Relaxed structures: R32 Ga7Te10(01-12) on Fddd Sc2S3(001)

1 cell of Ga7Te10(01-12) on 4 of Sc2S3(001), with [01-1-1] along [010]; the film is strained by +2.7% and +1.6% in the plane and −0.9% along its normal. The learned potential PET-MAD placed the film on the substrate, for up to three pairs of terminations. DFT then relaxed up to 6 Å on each side of the interface, with the rest of the substrate held and the rest of the film rigid, and the same atoms of each slab alone.

The interface (56 Ga, 96 S, 64 Sc and 80 Te atoms), relaxed in r2SCAN+rVV10:
296
Lattice="8.4602 6.0181 0 -8.5618 12.0362 0 0 0 64" pbc="T T F"
S -0.171 4.431 7.004
S 6.2 4.431 7.004
S -2.022 7.607 7.008
S 4.348 7.607 7.008
S -4.452 10.449 7.004
S 1.919 10.449 7.004
S -6.303 13.625 7.008
S 0.067 13.625 7.008
Sc -2.142 3.014 7.268
Sc 4.229 3.014 7.268
Sc -6.422 9.032 7.268
Sc -0.052 9.032 7.268
Sc 1.042 3.011 8.744
Sc -3.239 9.029 8.744
Sc 3.132 9.029 8.744
Sc -1.149 15.047 8.744
Sc -1.096 6.021 8.78
Sc 5.274 6.021 8.78
Sc -5.377 12.039 8.78
Sc 0.993 12.039 8.78
S -3.199 4.516 8.874
S 3.172 4.516 8.874
S 1.001 7.522 8.873
S 7.372 7.522 8.873
S -7.479 10.534 8.874
S -1.109 10.534 8.874
S -3.28 13.54 8.873
S 3.091 13.54 8.873
S 2.132 1.573 10.608
S -0.041 4.447 10.609
S -2.149 7.591 10.608
S 4.221 7.591 10.608
S -4.322 10.466 10.609
S 2.049 10.466 10.609
S -0.06 13.609 10.608
S -2.232 16.484 10.609
Sc -2.141 3.009 10.724
Sc 4.229 3.009 10.724
Sc -6.422 9.028 10.724
Sc -0.052 9.028 10.724
S -1.07 1.571 12.544
Sc 1.045 3.009 12.486
S 3.16 4.447 12.544
S -5.351 7.589 12.544
S 1.019 7.589 12.544
Sc -3.236 9.027 12.486
Sc 3.135 9.027 12.486
S -1.121 10.465 12.544
S 5.25 10.465 12.544
S -3.262 13.607 12.544
Sc -1.146 15.045 12.486
S 0.969 16.483 12.544
Sc 0 0 14.278
S 2.082 1.552 14.331
S 0.008 4.466 14.331
Sc -4.281 6.018 14.278
Sc 2.09 6.018 14.278
S -2.199 7.57 14.331
S 4.171 7.57 14.331
S -4.273 10.485 14.331
S 2.098 10.485 14.331
Sc -2.191 12.036 14.278
S -0.11 13.588 14.331
S -2.183 16.503 14.331
Sc -2.14 3.009 14.384
Sc 4.23 3.009 14.384
Sc -6.421 9.027 14.384
Sc -0.051 9.027 14.384
S -1.008 1.483 16.117
S 3.097 4.535 16.117
S -5.288 7.501 16.117
S 1.082 7.501 16.117
S -1.184 10.554 16.117
S 5.187 10.554 16.117
S -3.199 13.519 16.117
S 0.906 16.572 16.117
Sc 1.045 3.009 16.176
Sc -3.236 9.027 16.176
Sc 3.135 9.027 16.176
Sc -1.146 15.045 16.176
Sc 0 0 17.999
Sc -4.281 6.018 17.999
Sc 2.09 6.018 17.999
Sc -2.191 12.036 17.999
S 2.052 1.526 18.058
S 0.037 4.492 18.058
S -2.229 7.545 18.058
S 4.142 7.545 18.058
S -4.244 10.51 18.058
S 2.127 10.51 18.058
S -0.139 13.563 18.058
S -2.154 16.528 18.058
S -1.037 1.457 19.844
S -3.244 4.561 19.844
S 3.126 4.561 19.844
Sc -1.096 6.018 19.791
Sc 5.275 6.018 19.791
S -5.318 7.476 19.844
S 1.053 7.476 19.844
S -7.525 10.579 19.844
S -1.155 10.579 19.844
Sc -5.377 12.036 19.791
Sc 0.994 12.036 19.791
S -3.228 13.494 19.844
Sc 1.045 3.009 19.897
Sc -3.236 9.027 19.897
Sc 3.135 9.027 19.897
Sc -1.146 15.045 19.897
S -0.026 4.58 21.631
S 6.345 4.58 21.631
S -2.166 7.456 21.631
S 4.205 7.456 21.631
S -4.306 10.598 21.631
S 2.064 10.598 21.631
S -6.447 13.474 21.631
S -0.076 13.474 21.631
Sc 0 0 21.689
Sc -4.281 6.018 21.689
Sc 2.09 6.018 21.689
Sc -2.191 12.036 21.689
Sc -5.373 12.031 23.44
Sc -1.098 6.019 23.484
Sc 5.284 6.028 23.468
S 1.015 7.448 23.547
S 7.361 7.512 23.532
S -1.095 10.618 23.506
Sc 1.018 12.065 23.451
S -3.264 13.483 23.537
S 3.202 4.545 23.574
S -3.202 4.596 23.586
S -7.484 10.612 23.597
S 3.126 13.497 23.555
Sc -0.07 9.115 25.248
Sc -0.035 0.107 25.333
S 6.34 4.527 25.34
Sc 2.105 5.986 25.333
Sc -6.368 8.957 25.317
S -4.31 10.552 25.323
S 2.064 10.582 25.321
S -6.381 13.524 25.346
Sc -4.263 14.992 25.323
Sc -2.173 3.068 25.403
S -0.061 4.59 25.422
S 4.253 7.444 25.383
S -2.112 7.539 25.373
Sc -2.135 12.049 25.38
S -0.021 13.538 25.358
Sc -4.25 6.048 25.456
S 1.052 7.595 26.942
Sc 1.036 12.003 27.047
Sc -5.275 12.054 26.969
Sc 5.342 5.978 27.081
Sc -1.113 6.107 27.14
S 7.281 7.482 27.086
S -0.999 10.581 27.067
S -7.375 10.657 27.106
S -3.325 13.469 27.112
S 3 13.543 27.143
S 3.168 4.462 27.187
S -3.081 4.626 27.183
Ga 1.374 8.207 29.132
Ga -7.384 10.803 29.381
Ga 3.554 4.574 29.546
Te 3.841 7.185 29.458
Te -2.646 15.615 29.52
Te 2.097 10.671 29.579
Ga -2.151 9.612 29.692
Te -0.695 6.964 29.994
Te 0.58 14.357 29.969
Te -0.314 0.794 30.209
Te -5.11 11.813 30.556
Te -4.258 7.825 30.776
Te -2.41 3.992 31.383
Te 1.919 3.984 31.547
Ga -1.588 16.9 31.529
Ga 1.64 1.34 31.882
Ga 4.494 8.051 31.893
Ga 1.266 10.445 32.063
Ga -5.369 9.663 32.228
Te -1.276 10.858 32.336
Ga -3.471 6.068 32.537
Te 0.358 15.266 32.587
Te 2.115 8.076 33.023
Te 5.545 6.049 33.347
Ga 3.651 4.169 33.624
Te -3.373 14.037 33.657
Te 2.667 11.924 33.816
Te -1.51 6.962 34.094
Te 0.942 0.922 34.349
Ga -1.92 9.586 34.567
Te -4.593 9.915 34.731
Ga 3.214 9.579 34.946
Ga -5.163 12.507 34.955
Te 2.227 5.034 35.573
Te 5.67 9.159 35.556
Ga -2.405 5.599 36.179
Ga -2.432 14.43 36.179
Te -0.162 13.053 36.401
Ga -0.71 10.414 36.565
Te 6.524 4.858 36.782
Te 1.633 9.176 37.039
Te -4.479 6.85 37.321
Te -4.477 13.231 37.437
Ga 2.488 3.326 37.499
Te 0.179 2.041 37.991
Te -0.631 5.997 38.131
Te -6.598 10.044 38.533
Ga 3.135 10.722 38.646
Te -2.164 10.122 38.788
Ga 0.344 13.975 38.871
Ga -2.618 7.517 39.118
Ga 5.825 4.455 39.214
Ga -1.265 3.773 39.462
Te 3.215 4.897 39.544
Ga -7.652 12.124 39.693
Te 4.732 9.024 39.807
Te -1.96 14.111 40.207
Te 1.526 12.055 40.348
Ga -0.452 10.309 40.839
Te 1.024 8.086 40.898
Te 7.061 5.997 41.012
Te -5.703 13.043 41.294
Te -3.251 7.003 41.549
Ga 2.448 3.631 41.767
Te -0.225 3.959 41.931
Ga -0.979 15.659 42.146
Ga -0.795 6.551 42.155
Te -1.966 11.114 42.773
Te 1.476 15.239 42.756
Ga 1.937 8.475 43.38
Ga -6.598 11.679 43.379
Te 4.207 7.098 43.601
Ga 3.658 4.458 43.766
Te 2.331 10.938 43.982
Te -2.56 15.257 44.239
Te -0.11 0.894 44.522
Te -0.108 7.276 44.637
Ga -1.706 9.407 44.7
Te -4.014 8.121 45.192
Te -4.824 12.078 45.332
Te -2.229 4.088 45.733
Ga -1.058 16.802 45.847
Te 2.205 4.166 45.988
Ga 4.713 8.019 46.071
Ga 1.751 1.561 46.319
Ga 1.632 10.536 46.414
Ga -5.458 9.854 46.662
Te -0.978 10.977 46.745
Ga -3.283 6.168 46.893
Te 0.539 15.105 47.007
Te 2.409 8.155 47.407
Te 5.895 6.099 47.548
Ga 3.917 4.353 48.039
Te -3.169 14.166 48.099
Te 2.868 12.078 48.212
Te -1.335 7.087 48.494
Te 1.118 1.047 48.749
Ga -1.745 9.711 48.967
Te -4.418 10.04 49.132
Ga 3.39 9.704 49.347
Ga -4.988 12.632 49.355
Te 2.403 5.159 49.974
Te 5.845 9.284 49.956
Ga -2.229 5.724 50.58
Ga -2.257 14.555 50.58
Te 0.014 13.178 50.801
Ga -0.535 10.539 50.966
Te 6.7 4.983 51.182
Te 1.809 9.301 51.439
Te -4.303 6.975 51.722
Te -4.287 13.315 51.833
Ga 2.723 3.425 51.853
Te 0.413 2.14 52.389
Te -0.436 6.114 52.502
Ga 3.276 10.867 53.064
Te -1.911 10.269 53.201
Ga 0.337 13.969 53.343
Ga -2.418 7.712 53.453
Te -6.511 10.033 53.509
Ga -1.16 3.854 53.739
Ga 6.155 4.493 53.685
Te 3.465 5.065 53.863
Te 4.87 9.136 54.174
Ga -7.579 12.317 54.277
Te -1.88 14.151 54.699
Te 1.699 12.152 54.784
Ga 2.285 3.39 55.424
Ga -0.208 10.36 55.365
Te 7.146 6.137 55.482
Te 1.388 8.278 55.588
Te -2.974 7.167 55.922
Te -5.595 13.052 55.858
Ga -0.483 6.677 55.986
Ga 0.287 15.693 56.238
Te -0.11 4.079 56.258
Te -1.838 11.092 57.095

The strained slab of R32 Ga7Te10(01-12) alone (56 Ga and 80 Te atoms), relaxed in r2SCAN+rVV10:
136
Lattice="8.4602 6.0181 0 -8.5618 12.0362 0 0 0 43.2" pbc="T T F"
Te 1.628 15.195 7.037
Te 4.074 7.105 8.315
Ga -6.735 11.147 8.361
Te -2.55 15.241 8.542
Te 2.019 10.928 8.714
Te -0.296 7.042 8.835
Ga 1.871 8.382 8.845
Te -0.11 0.742 9.155
Ga 4.308 4.757 9.624
Te -4.187 7.985 9.876
Ga -1.718 8.694 10.107
Te -4.871 11.995 10.055
Ga -1.021 16.466 10.22
Te -2.279 4.098 10.487
Te 2.024 4.024 10.729
Ga 4.654 8.078 10.792
Ga 1.65 1.389 11.05
Ga 1.51 10.555 11.2
Ga -5.508 9.791 11.401
Te -1.142 10.855 11.409
Ga -3.44 6.083 11.663
Te 0.51 14.996 11.688
Te 5.653 5.796 11.903
Te 2.284 8.118 12.074
Ga 3.673 4.138 12.838
Te -3.288 14.047 12.844
Te 2.736 12.032 13.014
Te -1.471 7.015 13.251
Te 0.981 0.975 13.506
Ga -1.882 9.639 13.724
Te -4.554 9.967 13.889
Ga 3.253 9.631 14.104
Ga -5.125 12.56 14.112
Te 2.266 5.086 14.731
Te 5.708 9.212 14.713
Ga -2.366 5.651 15.337
Ga -2.393 14.483 15.337
Te -0.123 13.106 15.558
Ga -0.671 10.467 15.723
Te 6.563 4.91 15.939
Te 1.672 9.229 16.197
Te -4.44 6.902 16.479
Te -4.438 13.284 16.594
Ga 2.526 3.379 16.657
Te 0.218 2.093 17.149
Te -0.592 6.05 17.289
Te -6.559 10.096 17.69
Ga 3.174 10.774 17.804
Te -2.125 10.175 17.946
Ga 0.383 14.027 18.029
Ga -2.579 7.569 18.276
Ga 5.864 4.508 18.372
Ga -1.226 3.826 18.619
Te 3.254 4.949 18.702
Ga -7.613 12.177 18.85
Te 4.771 9.077 18.964
Te -1.921 14.164 19.365
Te 1.565 12.107 19.506
Ga -0.413 10.362 19.996
Te 1.063 8.138 20.056
Te 7.1 6.05 20.169
Te -5.664 13.095 20.451
Te -3.212 7.055 20.706
Ga 2.487 3.683 20.925
Te -0.186 4.012 21.089
Ga -0.756 6.604 21.313
Ga -0.94 15.712 21.304
Te -1.927 11.167 21.931
Te 1.515 15.292 21.914
Ga 1.975 8.527 22.537
Ga -6.559 11.732 22.537
Te 4.246 7.15 22.759
Ga 3.697 4.511 22.923
Te 2.37 10.991 23.139
Te -2.521 15.309 23.397
Te -0.071 0.947 23.679
Te -0.069 7.328 23.794
Ga -1.667 9.46 23.857
Te -3.975 8.174 24.349
Te -4.785 12.13 24.489
Te -2.19 4.141 24.89
Ga -1.019 16.855 25.004
Te 2.244 4.219 25.146
Ga 4.752 8.072 25.229
Ga 1.79 1.613 25.476
Ga 1.67 10.588 25.572
Ga -5.419 9.906 25.82
Te -0.939 11.03 25.902
Ga -3.244 6.221 26.051
Te 0.578 15.158 26.165
Te 2.448 8.208 26.565
Te 5.934 6.152 26.706
Ga 3.956 4.406 27.196
Te -3.13 14.219 27.256
Te 2.907 12.13 27.37
Te -1.296 7.14 27.652
Te 1.157 1.099 27.907
Ga -1.706 9.764 28.125
Te -4.379 10.092 28.289
Ga 3.429 9.756 28.504
Ga -4.949 12.685 28.513
Te 2.442 5.211 29.131
Te 5.884 9.336 29.114
Ga -2.19 5.776 29.737
Ga -2.218 14.608 29.738
Te 0.052 13.231 29.959
Ga -0.496 10.591 30.123
Te 6.739 5.035 30.34
Te 1.848 9.354 30.597
Te -4.264 7.027 30.88
Ga 2.762 3.477 31.011
Te -4.248 13.368 30.991
Te 0.452 2.193 31.546
Te -0.397 6.167 31.66
Ga 3.314 10.92 32.222
Te -1.872 10.321 32.359
Ga 0.375 14.022 32.501
Ga -2.38 7.765 32.61
Te -6.472 10.085 32.666
Ga 6.194 4.546 32.843
Ga -1.122 3.906 32.897
Te 3.503 5.117 33.02
Te 4.909 9.189 33.331
Ga -7.54 12.37 33.434
Te 1.738 12.205 33.941
Te -1.841 14.204 33.857
Ga -0.169 10.413 34.522
Ga 2.324 3.442 34.581
Te 7.185 6.19 34.639
Te 1.427 8.331 34.746
Te -5.556 13.104 35.016
Ga -0.444 6.729 35.144
Te -2.935 7.22 35.08
Te -0.071 4.131 35.415
Ga 0.326 15.746 35.395
Te -1.799 11.144 36.253
